Relaxed structures from a DFT study of the reaction Si-O + HCl → Si-Cl + H-O of one molecule with one Si-O bond in porous organosilicate glass (SiCOH) with two methyl groups to three Si (modelled as Si27C18O45H54)

They can include metastable forms, forms that only their symmetry keeps from distorting, and reference structures, such as a clean host or a free molecule. Many lattices were held, and may come from another functional. Learned potentials proposed many of the starting structures, and made any amorphous part.

A cell of the film after the gas was taken out (18 C, 54 H, 45 O and 27 Si atoms), relaxed in r2SCAN+rVV10:
144
Lattice="13.1147 -0.3886 -0.0922 -0.3884 13.3201 0.3641 -0.1153 0.3827 12.5071" pbc="T T T"
O 9.875 -0.27 -0.009
C 11.566 3.215 0.023
O 3.152 1.039 0.202
H 11.478 9.819 0.445
C 10.543 10.385 0.373
Si 10.862 12.198 0.468
O 0.818 5.086 0.683
Si 2.07 11.072 0.714
Si 8.002 13.075 1.016
O 8.058 1.27 1.14
H 11.487 2.868 1.059
Si 2.255 5.666 1.169
H 9.889 10.063 1.192
O 1.696 9.631 1.315
H 7.985 4.338 1.508
H 6.315 3.749 1.591
Si 3.158 0.374 1.667
H 3.406 3.581 1.74
O 1.946 7.064 1.918
O 2.511 12.095 1.893
O 11.609 12.57 1.872
C 7.266 3.798 2.131
O 4.601 0.617 2.336
C 3.122 4.488 2.283
H 4.507 8.725 2.307
O 8.021 12.086 2.313
Si 7.879 2.111 2.519
Si 2.083 8.563 2.479
H 6.787 9.302 2.499
O 2.026 1.075 2.581
H 4.032 4.931 2.7
H 7.108 4.377 3.047
H 2.468 4.187 3.109
C 3.781 8.877 3.112
O 12.686 10.589 3.22
O 9.299 2.155 3.306
C 7.233 9.616 3.447
Si 11.876 11.989 3.351
Si 5.612 0.273 3.549
O 6.83 1.329 3.502
H 8.26 9.235 3.48
H 3.897 9.904 3.478
O 0.958 8.733 3.642
Si 7.272 11.446 3.609
O 5.768 12.078 3.712
H 4.037 8.193 3.927
Si 1.265 1.114 4.004
H 11.261 6.332 4.058
O 10.501 11.709 4.138
O 0.733 2.605 4.336
H 6.67 9.151 4.261
O -0.391 13.438 4.317
Si 0.258 9.982 4.387
Si 9.891 2.046 4.818
O 11.325 2.801 4.808
H 9.857 7.064 4.864
O 4.88 0.419 4.973
H 2.758 6.195 5.007
C 10.811 6.552 5.031
O 8.053 11.874 4.971
O 10.14 0.494 5.223
O 2.259 0.666 5.187
O 1.38 10.831 5.192
O 12.255 9.005 5.3
Si 12.83 2.77 5.407
Si 9.59 12.214 5.393
H 10.61 5.595 5.522
H 8.576 3.885 5.793
O 0.112 4.697 5.807
Si 3.614 0.261 5.975
H 7.778 2.32 6.03
C 8.747 2.83 6.032
H 3.062 4.748 5.97
C 2.704 5.783 6.02
Si 11.936 7.592 6.044
O 0.251 7.242 6.422
H 2.44 8.43 6.35
Si 0.966 5.795 6.63
H 3.969 9.284 6.617
H 12.722 0.692 6.743
H 3.385 6.346 6.664
Si 2.042 10.8 6.678
O 3.099 12.025 6.793
C 12.949 1.745 6.937
C 2.927 9.206 6.945
H 9.944 10.276 6.858
C 10.069 11.359 6.946
H 9.156 2.777 7.046
H 3.862 2.377 7.212
H 11.124 11.547 7.173
C 3.853 1.311 7.461
H 0.839 2.187 7.462
O 11.243 7.961 7.468
H 12.248 2.105 7.699
O 0.811 11.023 7.727
H 9.472 11.714 7.793
H 4.804 1.075 7.95
H 2.909 8.88 7.989
H 3.049 1.135 8.184
O 0.928 5.442 8.222
H 4.773 10.202 8.913
H 4.731 7.268 9.102
Si 11.573 7.992 9.06
Si 0.507 10.803 9.297
O 12.539 9.247 9.409
O 12.339 6.615 9.452
H 2.64 3.569 9.646
H 4.439 5.59 9.578
H 4.666 11.835 9.576
Si 0.548 6.092 9.657
H 9.472 9.043 9.739
H 9.345 7.277 9.77
C 4.722 10.774 9.843
O -0.085 12.175 9.923
C 4.592 6.602 9.961
C 10.002 8.122 10
O 1.891 10.417 10.025
H 4.035 2.563 10.094
O 1.775 7.017 10.168
H 5.653 10.612 10.393
C 3.197 3.146 10.488
H 5.521 6.609 10.541
O 1.388 0.951 10.688
O 0.251 4.871 10.661
Si 3.273 10.284 10.86
Si 3.173 7.177 10.987
H 7.006 0.238 11.059
H 3.607 3.97 11.081
H 10.188 8.128 11.078
Si 0.035 12.999 11.309
O 3.391 8.744 11.364
Si 2.117 2.123 11.56
O 11.693 13.074 11.736
H 11.042 2.814 11.885
H 9.941 10.508 11.935
H 6.861 11.889 11.958
Si 0.082 4.341 12.196
O 3.176 11.265 12.164
O 0.983 2.992 12.318
C 6.631 12.903 12.3
H 10.829 4.492 12.423
O 3.084 6.326 12.368
O 0.658 12.039 12.459
H 5.624 12.892 12.729

A cell of the film with the gas or its products, at a minimum along the reaction's path (18 C, 1 Cl, 55 H, 45 O and 27 Si atoms), relaxed in r2SCAN+rVV10:
146
Lattice="12.8993 0.5674 -0.1927 0.5635 13.8189 0.6323 -0.2116 0.6282 13.1266" pbc="T T T"
H 8.178 2.694 0.018
O 0.883 2.901 0.472
H 3.856 0.395 0.585
O 10.21 6.66 0.581
C 7.636 2.077 0.741
O 1.146 12.269 0.788
Si 8.186 14.145 0.823
H 6.629 2.485 0.864
O 7.034 10.668 0.995
O 9.656 13.473 1.036
O 2.011 6.082 1.228
O 11.016 11.307 1.64
O 0.836 0.588 1.707
H 8.156 2.165 1.7
O 7.099 13.257 1.651
Si 0.551 2.162 1.863
H 4.344 11.782 1.864
O 12.458 6.631 1.97
O 11.903 3.025 2.074
Si 10.833 6.601 2.084
Si 10.676 12.83 2.109
O 12.043 13.678 2.142
Si 6.769 11.745 2.18
Si 0.76 12.913 2.23
H 1.002 8.806 2.331
Si 1.108 6.385 2.546
O 10.426 5.154 2.734
C 5.018 11.653 2.718
H 10.554 8.938 2.786
O 1.501 2.757 3.042
H 9.088 8 3.095
C 10.181 7.966 3.123
C 1.309 8.114 3.122
H 4.806 10.68 3.171
Si 11.23 3.877 3.291
H 2.349 8.328 3.387
O 7.793 11.392 3.399
H 2.416 11.527 3.397
H 4.797 12.429 3.457
H 0.778 10.903 3.609
C 1.377 11.819 3.567
O 10.02 12.822 3.584
H 7.308 2.805 3.661
O 1.575 5.34 3.71
H 0.692 8.306 4.005
H 5.697 2.19 4.07
O 10.212 2.935 4.107
Si 1.168 3.861 4.198
H 10.487 7.825 4.165
O 12.455 4.351 4.269
Si 8.745 12.22 4.426
C 6.684 2.433 4.477
H 1.312 12.307 4.543
H 12.648 1.168 4.627
H 11.959 13.801 4.834
O 7.868 13.465 5
H 6.555 3.253 5.193
H 2.381 0.453 5.272
Si 7.435 0.97 5.302
Si 10.427 1.902 5.361
H 9.933 10.297 5.365
O 1.969 3.509 5.544
O 9.011 1.181 5.636
C 12.302 14.488 5.611
C 9.368 11.141 5.772
H 3.917 1.052 5.926
C 2.868 0.856 6.167
H 8.545 10.744 6.374
H 10.03 11.707 6.435
H 12.572 13.911 6.501
O 6.687 0.686 6.717
Si 2.02 2.385 6.728
O 10.802 2.773 6.674
H 12.248 5.526 6.832
O 0.507 2.053 7.194
Si 12.029 3.223 7.632
H 3.406 13.905 7.578
C 12.077 5.052 7.804
H 8.02 3.325 7.861
H 2.615 5.009 7.858
Cl 2.526 6.303 7.869
O 2.809 3.108 7.972
Si 6.616 1.322 8.209
H 11.123 5.425 8.193
O 5.194 2.095 8.351
H 11.944 12.382 8.449
H 8.964 2 8.543
H 12.867 5.374 8.487
C 7.988 2.494 8.573
O 11.779 2.482 9.06
Si 3.877 2.635 9.123
H 10.311 12.339 9.149
C 11.337 12.685 9.309
H 11.33 13.78 9.347
H 7.849 2.91 9.577
H 4.666 4.907 9.608
O 7.217 13.891 9.881
O 3.215 1.409 9.965
C 4.272 4.072 10.197
H 9.502 5.812 10.258
Si 12.042 2.641 10.648
H 3.381 4.427 10.726
O 12.271 10.371 10.729
H 5.028 3.801 10.943
Si 12.033 11.988 10.854
H 8.463 7.055 10.967
O -0.002 3.454 11.057
H 3.602 7.296 11.082
H 7.383 9.116 11.103
H 9.795 3.445 11.225
C 9.14 6.23 11.203
O 0.068 0.865 11.376
H 9.926 1.685 11.393
O 0.562 12.102 11.42
Si 6.954 13.522 11.422
O 11.308 8.036 11.509
C 10.447 2.635 11.563
H 8.56 5.46 11.721
O 7.622 12.088 11.722
O 5.372 13.44 11.739
H 5.827 9.532 11.829
Si 12.296 9.254 11.905
Si 4.022 14.325 11.937
O 1.248 5.555 12.027
C 6.885 9.36 12.046
O 11.011 12.218 12.121
O 2.818 13.247 12.085
Si 10.534 6.806 12.249
C 3.561 7.203 12.172
Si 0.155 4.414 12.347
O 0.893 8.159 12.345
Si 1.229 13.233 12.355
O 7.62 14.679 12.361
O 11.612 5.613 12.51
H 4.225 6.387 12.472
H 10.595 2.741 12.644
H 3.943 8.129 12.611
H 4.441 2.252 12.725
Si 1.849 6.899 12.739
H 6.967 8.497 12.714
C 3.565 1.598 12.784
Si 7.635 10.857 12.787
H 2.677 2.235 12.851
O 9.189 10.576 13.174
O 11.749 9.973 13.272
Si 10.668 11.189 13.336

A cell of the film with the gas or its products, at a minimum along the reaction's path (18 C, 1 Cl, 55 H, 45 O and 27 Si atoms), relaxed in r2SCAN+rVV10:
146
Lattice="12.8993 0.5674 -0.1927 0.5635 13.8189 0.6323 -0.2116 0.6282 13.1266" pbc="T T T"
H 8.332 2.629 0.336
O 0.742 2.843 0.341
O 10.321 6.976 0.324
C 3.724 0.902 0.371
H 3.087 1.786 0.47
H 4.727 1.164 0.719
C 7.629 2.034 0.928
H 6.65 2.52 0.885
O 9.661 13.478 1.05
Si 8.166 14.114 0.969
O 2.027 5.955 1.333
O 7.755 10.657 1.415
O 11.171 11.385 1.438
H 4.726 11.378 1.451
H 3.9 13.952 1.678
Si 0.379 2.353 1.831
O 0.685 0.778 1.943
Si 10.819 6.87 1.872
O 12.446 6.851 1.899
O 7.168 13.203 1.884
H 7.978 2.069 1.967
O 11.713 3.235 1.951
H 1.322 8.851 2.035
Si 0.653 13.196 2.013
Si 10.69 12.795 2.087
H 2.5 11.582 2.292
O 11.983 13.737 2.264
Si 6.95 11.667 2.406
O 10.305 5.436 2.465
C 5.16 11.275 2.452
Si 1.091 6.498 2.553
H 10.558 9.206 2.613
H 0.929 10.884 2.686
H 9.042 8.308 2.783
H 4.987 10.253 2.801
C 1.54 11.785 2.771
O 1.298 3.108 2.927
C 10.13 8.236 2.885
C 1.445 8.251 2.94
Si 10.995 4.131 3.108
H 4.634 11.957 3.127
H 5.919 1.52 3.326
H 2.465 8.384 3.312
O 9.994 12.568 3.52
H 0.755 8.635 3.699
H 1.72 11.971 3.835
O 9.871 3.272 3.863
O 1.373 5.569 3.868
H 10.353 8.047 3.941
O 7.6 11.513 3.886
Si 0.908 4.057 4.192
O 12.178 4.563 4.152
C 5.617 1.283 4.35
H 0.975 0.635 4.601
H 5.045 2.128 4.747
Si 8.9 12.127 4.656
H 5.513 14.234 4.939
H 11.12 14.183 4.921
H 2.616 0.537 5.242
C 10.722 0.913 5.219
H 9.951 9.993 5.245
H 11.783 1.163 5.287
Si 9.711 2.45 5.269
Si 7.066 0.907 5.416
O 8.126 2.144 5.448
C 1.564 0.645 5.522
O 1.602 3.526 5.537
O 8.434 13.426 5.495
C 9.647 10.892 5.787
H 10.533 11.311 6.275
H 12.099 5.944 6.37
Si 1.359 2.199 6.488
O 10.185 3.428 6.48
H 8.938 10.6 6.567
H 11.048 14.07 6.69
H 1.847 13.594 6.757
O 12.743 2.891 6.876
Si 11.488 3.786 7.387
C 11.84 5.592 7.372
O 7.123 14.437 7.57
O 2.453 2.168 7.676
H 10.965 6.157 7.711
H 12.67 5.825 8.048
H 8.59 2.691 8.226
H 2.664 2.985 8.151
H 12.566 12.34 8.309
Si 6.674 1.173 8.456
H 9.122 1.052 8.612
O 5.575 2.366 8.694
C 8.354 1.806 8.82
O 11.132 3.323 8.908
H 10.888 12.241 8.88
Cl 3.702 4.663 9.125
C 11.879 12.65 9.102
H 11.823 13.744 9.087
H 8.437 2.074 9.876
Si 4.918 3.189 9.921
H 9.749 5.976 10.06
O 6.869 13.77 10.107
O 12.541 1.573 10.278
H 6.765 4.737 10.253
Si 11.752 2.991 10.359
H 8.853 7.443 10.488
O 12.849 4.161 10.72
O 12.842 10.482 10.705
Si 12.487 12.082 10.735
O 3.967 2.235 10.808
C 6.209 4.056 10.905
C 9.358 6.564 10.898
H 6.91 3.332 11.329
O 11.641 8.195 11.337
H 8.611 5.958 11.421
H 3.927 7 11.355
O 0.924 12.332 11.38
H 9.903 1.91 11.529
H 9.674 3.674 11.494
H 7.154 9.004 11.544
C 10.412 2.876 11.623
Si 3.527 0.976 11.745
H 5.774 4.64 11.72
Si 6.691 13.482 11.68
Si 12.654 9.349 11.848
O 11.351 12.303 11.908
O 2.635 14.254 11.942
Si 10.708 7.051 12.041
O 7.258 12.015 12.013
Si 1.095 13.82 12
O 1.344 5.537 12.053
O 5.133 13.563 12.118
Si 0.151 4.471 12.252
O 11.661 5.785 12.416
C 3.768 6.965 12.436
O 1.18 8.156 12.444
O 7.492 14.628 12.533
H 10.794 2.938 12.648
C 7.026 9.255 12.601
H 4.327 6.116 12.841
H 5.952 9.315 12.799
O 9.433 10.738 12.804
Si 1.994 6.801 12.855
H 4.181 7.876 12.878
Si 7.826 10.855 12.998
O 11.985 10.085 13.147
Si 10.907 11.305 13.111
H 7.449 8.441 13.198
O 0.546 13.825 13.523

A cell of the film after the reaction (18 C, 1 Cl, 55 H, 45 O and 27 Si atoms), relaxed in r2SCAN+rVV10:
146
Lattice="12.8993 0.5674 -0.1927 0.5635 13.8189 0.6323 -0.2116 0.6282 13.1266" pbc="T T T"
C 3.898 1.139 0.133
H 3.151 1.938 0.148
H 4.886 1.604 0.194
O 0.923 2.756 0.18
Si 7.739 0.565 0.448
H 8.554 2.86 0.391
O 10.36 6.741 0.581
H 3.764 0.53 1.03
C 7.858 2.302 1.028
H 6.893 2.818 1.017
O 7.477 10.987 1.245
O 9.745 13.636 1.179
O 2.102 5.912 1.262
H 4.559 11.844 1.548
O 11.126 11.44 1.576
O 0.899 0.636 1.724
Si 0.623 2.219 1.668
O 11.979 3.127 1.846
O 12.572 6.676 2.036
O 7.225 13.532 1.964
H 8.252 2.344 2.05
Si 10.944 6.638 2.096
Si 0.729 13.025 2.114
H 1.288 8.745 2.196
Si 10.727 12.883 2.216
Si 6.865 11.987 2.367
O 12.079 13.74 2.421
C 5.054 11.743 2.519
Si 1.243 6.352 2.577
H 2.459 11.334 2.579
O 1.599 2.943 2.738
O 10.51 5.18 2.7
H 10.628 8.966 2.792
H 4.849 10.739 2.903
C 1.562 8.096 3.034
C 1.529 11.665 3.044
Si 11.318 3.856 3.14
H 9.176 8.004 3.113
C 10.27 7.99 3.137
H 0.845 10.812 3.067
H 4.609 12.463 3.212
H 6.062 1.705 3.302
H 2.616 8.263 3.272
O 10 12.693 3.64
O 1.669 5.357 3.804
O 7.58 11.642 3.785
O 10.332 2.816 3.856
H 0.968 8.394 3.904
Si 1.262 3.818 4.073
O 12.549 4.268 4.133
H 1.742 11.955 4.076
H 10.583 7.857 4.178
H 2.093 0.339 4.284
H 0.351 0.615 4.428
H 4.945 0.934 4.438
C 5.777 1.643 4.356
H 5.402 2.623 4.672
Si 8.823 12.207 4.67
C 1.272 0.46 4.998
H 9.746 10.005 5.204
H 11.45 13.803 5.225
Si 10.021 2.181 5.327
Si 7.165 1.078 5.418
O 8.4 2.14 5.445
O 2.025 3.218 5.354
O 8.312 13.47 5.542
C 9.464 10.893 5.778
Si 1.651 1.831 6.172
H 1.729 13.342 6.188
C 11.336 14.331 6.175
H 10.346 11.238 6.326
O 10.623 3.197 6.438
H 12.487 5.711 6.547
H 8.704 10.6 6.508
H 12.32 14.419 6.643
H 10.712 13.72 6.832
O 6.634 0.914 6.95
O 2.917 1.329 7.035
O 0.335 2.134 7.077
H 3.654 1.874 7.342
Si 11.909 3.488 7.396
C 12.164 5.305 7.511
H 11.227 5.801 7.786
H 7.93 3.623 7.939
H 12.916 5.554 8.264
Si 6.558 1.636 8.393
H 12.285 12.375 8.398
O 5.113 2.431 8.491
H 8.914 2.324 8.607
C 7.939 2.816 8.678
O 11.511 2.838 8.839
Cl 2.83 4.268 8.816
H 10.637 12.201 9.038
C 11.625 12.63 9.232
H 11.529 13.721 9.257
Si 4.203 3.048 9.704
H 7.866 3.259 9.678
H 9.61 5.951 10.239
O 7.118 14.288 10.156
O 3.421 1.843 10.448
Si 12.005 2.81 10.377
H 5.707 4.87 10.397
O 12.849 4.192 10.633
O 0.112 0.993 10.79
O 12.582 10.404 10.768
Si 12.313 12.019 10.813
C 5.222 4.023 10.891
H 8.596 7.205 10.973
C 9.259 6.362 11.191
H 3.781 7.206 11.187
H 10.044 1.695 11.331
H 5.997 3.396 11.348
H 9.831 3.454 11.319
H 7.146 9.437 11.286
O 0.827 12.185 11.352
C 10.553 2.651 11.499
O 11.449 8.138 11.515
Si 3.536 0.801 11.7
H 4.582 4.411 11.689
H 8.668 5.594 11.701
Si 6.964 13.825 11.684
O 7.695 12.404 11.879
O 7.077 1.144 12.005
O 1.374 5.557 11.971
Si 12.473 9.308 11.957
O 11.252 12.293 12.041
O 5.405 13.668 12.099
Si 0.221 4.446 12.185
Si 10.667 6.902 12.239
H 5.751 10.006 12.209
Si 1.219 13.511 12.192
C 3.684 7.206 12.276
C 6.807 9.728 12.285
O 2.822 13.62 12.341
O 11.741 5.701 12.479
O 1.024 8.139 12.488
H 10.839 2.686 12.557
H 3.976 8.194 12.644
H 4.388 6.477 12.686
Si 1.963 6.843 12.79
H 6.893 8.858 12.944
Si 7.788 11.145 12.91
O 9.352 10.729 13.036
O 11.891 10.074 13.282
Si 10.836 11.316 13.273
O 0.527 13.365 13.646

A cell of the film after the gas was taken out (18 C, 54 H, 45 O and 27 Si atoms), relaxed in r2SCAN+rVV10:
144
Lattice="12.8993 0.5674 -0.1927 0.5635 13.8189 0.6323 -0.2116 0.6282 13.1266" pbc="T T T"
H 8.191 2.688 0.037
O 0.866 2.901 0.445
H 3.88 0.405 0.612
O 10.183 6.659 0.564
C 7.648 2.076 0.765
O 1.113 12.29 0.792
H 6.642 2.488 0.884
Si 8.195 14.142 0.854
O 7.042 10.666 1.031
O 9.666 13.472 1.062
O 1.98 6.089 1.234
O 0.839 0.605 1.712
H 8.169 2.17 1.724
O 11.042 11.317 1.67
O 7.114 13.255 1.691
Si 0.541 2.179 1.846
H 4.355 11.785 1.89
O 12.424 6.64 1.965
O 11.891 3.032 2.056
Si 10.798 6.598 2.071
Si 10.684 12.836 2.141
Si 6.777 11.744 2.215
Si 0.758 12.931 2.243
O 12.043 13.696 2.185
H 0.955 8.821 2.305
Si 1.07 6.402 2.546
O 10.399 5.147 2.717
C 5.025 11.656 2.748
H 10.508 8.933 2.777
O 1.49 2.797 3.012
H 9.042 7.991 3.072
C 10.135 7.959 3.108
C 1.263 8.139 3.103
H 4.809 10.684 3.202
Si 11.212 3.876 3.275
H 2.301 8.36 3.369
O 7.795 11.383 3.438
H 2.432 11.551 3.394
H 4.802 12.435 3.485
H 0.799 10.914 3.606
C 1.391 11.833 3.57
O 10.018 12.819 3.611
H 7.282 2.796 3.695
O 1.539 5.373 3.722
H 0.64 8.339 3.982
H 5.675 2.17 4.103
O 10.2 2.929 4.093
Si 1.15 3.878 4.188
H 10.433 7.817 4.153
O 12.435 4.357 4.252
C 6.66 2.42 4.511
Si 8.749 12.216 4.459
H 1.324 12.315 4.549
H 12.631 1.155 4.619
H 11.929 13.793 4.848
O 7.87 13.459 5.032
H 2.383 0.492 5.086
H 6.525 3.239 5.227
Si 7.429 0.965 5.334
Si 10.42 1.912 5.362
H 9.942 10.294 5.399
O 1.954 3.518 5.526
C 12.283 14.485 5.614
O 9.005 1.198 5.654
H 3.916 1.055 5.778
C 9.38 11.141 5.805
C 2.866 0.845 6.004
H 8.561 10.751 6.417
H 10.048 11.712 6.46
H 12.559 13.916 6.508
Si 2.024 2.341 6.662
O 10.803 2.8 6.662
O 6.699 0.667 6.755
H 12.337 5.489 6.779
O 0.504 1.976 7.101
H 3.406 13.852 7.371
Si 12.076 3.198 7.588
C 12.209 5.023 7.762
O 2.795 2.974 7.94
H 8.035 3.306 7.894
Si 6.629 1.309 8.246
H 11.304 5.441 8.216
O 5.22 2.097 8.389
H 11.907 12.399 8.469
H 8.987 1.981 8.562
C 8.011 2.472 8.603
H 0.16 4.73 8.586
O 11.838 2.468 9.025
Si 3.855 2.597 9.108
H 10.283 12.362 9.189
C 11.311 12.705 9.335
H 11.308 13.801 9.37
H 4.512 4.917 9.521
H 7.879 2.884 9.61
O 7.219 13.876 9.918
O 3.244 1.369 9.99
C 4.17 4.084 10.145
H 9.527 5.829 10.225
Si 12.069 2.645 10.616
H 3.262 4.402 10.666
O 12.265 10.393 10.741
H 4.944 3.889 10.895
H 8.471 7.067 10.919
Si 12.025 12.01 10.873
O -0.01 3.478 11.03
H 3.621 7.332 11.125
H 7.412 9.115 11.143
H 9.808 3.428 11.176
C 9.148 6.245 11.164
H 9.947 1.669 11.344
O 0.11 0.892 11.37
O 0.555 12.127 11.425
C 10.464 2.621 11.515
O 11.306 8.057 11.514
Si 6.963 13.507 11.459
H 8.564 5.471 11.671
O 7.643 12.079 11.758
O 5.384 13.406 11.79
Si 12.296 9.272 11.912
H 5.854 9.509 11.876
O 1.237 5.572 12.022
Si 4.039 14.303 11.969
C 6.914 9.349 12.089
O 11.012 12.23 12.149
O 2.827 13.232 12.129
Si 10.525 6.819 12.234
C 3.56 7.209 12.21
Si 0.143 4.425 12.329
O 0.896 8.174 12.338
Si 1.233 13.248 12.366
O 7.622 14.67 12.394
O 11.601 5.625 12.495
H 4.211 6.378 12.496
H 10.608 2.727 12.597
H 4.455 2.25 12.73
Si 1.836 6.908 12.748
H 3.944 8.119 12.679
C 3.582 1.593 12.803
H 7.01 8.484 12.753
Si 7.652 10.854 12.829
H 2.692 2.227 12.865
O 9.205 10.581 13.224
O 11.762 9.984 13.288
Si 10.683 11.201 13.367

A cell of the film with the gas or its products, at a minimum along the reaction's path (18 C, 1 Cl, 55 H, 45 O and 27 Si atoms), relaxed in r2SCAN+rVV10:
146
Lattice="13.2797 -0.2623 0.3669 -0.2554 13.3476 0.0317 0.3638 0.0324 12.6453" pbc="T T T"
Si 6.684 3.264 0.262
O 10.208 1.563 0.383
O 3.428 0.451 0.523
O 8.279 3.359 0.502
O 4.234 6.494 0.61
Si 3.753 8.031 0.716
O 5.066 8.979 0.652
O 6.758 10.973 0.728
Si 12.022 4.643 0.965
Si 12.12 12.31 1.035
Si 7.479 12.359 1.098
O 11.71 8.305 1.199
Si 9.559 2.736 1.266
H 1.389 2.473 1.359
O 10.645 3.917 1.485
O 6.62 0.075 1.563
O 5.986 2.622 1.571
H 12.556 1.286 1.716
H 0.665 5.908 1.731
H 2.918 3.253 1.764
O 12.047 10.866 1.754
Si 3.084 0.844 2.06
C 2.221 2.463 2.067
O 2.958 8.215 2.098
O 0.585 9.334 2.092
C 12.399 0.33 2.225
Si 12.29 9.363 2.27
O 8.565 12.111 2.267
C 13.016 5.16 2.42
Si 6.001 1.272 2.46
H 9.713 5.226 2.468
H 11.437 0.384 2.743
O 9.149 2.17 2.712
H 0.004 4.564 2.677
O 1.978 13.011 2.807
O 4.493 0.928 2.892
H 13.193 0.185 2.961
H 12.45 5.872 3.031
Si 1.905 9.064 2.997
H 1.837 2.711 3.061
Cl 9.102 6.072 3.239
O 2.602 10.491 3.36
O 11.52 9.143 3.673
O 6.872 1.473 3.807
Si 8.619 11.997 3.896
Si 2.106 11.903 3.995
Si 8.474 1.637 4.093
H 6.965 10.201 4.14
H 6.197 11.788 4.185
H 1.064 7.146 4.275
O 9.927 11.149 4.296
O 9.072 0.165 4.444
C 1.49 8.123 4.521
C 7.071 11.221 4.523
O 0.604 11.687 4.573
H 11.765 -0.002 4.866
Si 10.704 9.847 4.889
H 8.747 8.368 4.987
H 4.288 12.454 4.989
H 2.38 7.96 5.136
H 0.755 8.673 5.119
H 8.371 3.79 5.228
C 3.253 12.434 5.333
C 8.779 2.804 5.468
H 9.852 2.919 5.649
H 7.044 11.183 5.616
H 3.262 0.092 5.656
C 9.546 8.66 5.675
C 12.181 -0.089 5.87
H 12.867 0.751 6.031
H 10.069 7.749 5.981
O 11.752 10.39 6.012
Si 12.784 11.643 6.114
H 3.179 11.746 6.183
H 8.313 2.447 6.391
H 11.358 0.008 6.582
H 9.089 9.105 6.564
O 0.253 11.829 7.196
H 1.898 1.307 7.427
H 11.75 2.797 7.834
H 10.27 1.833 7.899
H 3.032 3.828 8.037
H 2.997 0.132 8.175
C 2.039 0.645 8.289
H 6.195 0.785 8.251
C 11.006 2.365 8.51
H 4.483 4.722 8.495
Si 0.386 12.806 8.489
H 7.016 2.324 8.565
H 0.37 4.688 8.628
C 3.465 4.473 8.809
H 2.886 5.4 8.834
H 1.211 8.954 8.925
O 12.511 -0.006 8.966
C 6.771 1.346 8.992
H 10.484 3.184 9.015
H 7.712 0.816 9.178
H 2.103 1.262 9.19
H 2.429 7.687 9.168
H 2.902 9.392 9.179
C 2.117 8.689 9.481
Si 11.755 1.206 9.725
O 0.597 11.869 9.8
H 6.256 5.938 9.88
C 13.339 4.66 10.018
H 12.272 4.904 10.003
H 0.594 5.821 9.977
H 5.001 7.158 10.164
H 11.49 7.672 10.168
H 5.428 9.755 10.24
O 4.418 2.298 10.334
Si 3.466 3.607 10.44
H 6.47 11.187 10.362
O 10.549 0.57 10.621
Si 5.841 1.546 10.564
C 5.806 6.588 10.638
O 12.835 1.934 10.703
H 7.139 9.578 10.665
O 1.964 3.13 10.836
Si 0.383 3.514 10.801
C 6.253 10.206 10.799
H 11.618 9.266 10.932
H 6.575 7.293 10.965
C 11.339 8.22 11.104
O 2.809 12.418 11.091
O 5.497 0.084 11.192
Si 1.312 11.817 11.246
H 10.272 8.196 11.347
Si 1.822 8.78 11.297
O 6.761 2.391 11.603
O 4.033 4.563 11.624
O 1.35 10.276 11.723
O 0.648 7.753 11.754
Si 5.206 5.598 12.073
O 3.188 8.405 12.078
Si 4.034 12.784 12.085
Si 10.364 0.226 12.185
O 0.527 12.672 12.362
Si 12.33 7.506 12.476
O 8.612 12.997 12.45
Si 5.834 10.408 12.581
O 13.201 3.624 12.682
O 6.463 4.774 12.687
O 11.912 5.952 12.724
O 11.194 12.484 12.69
O 4.573 11.425 12.771
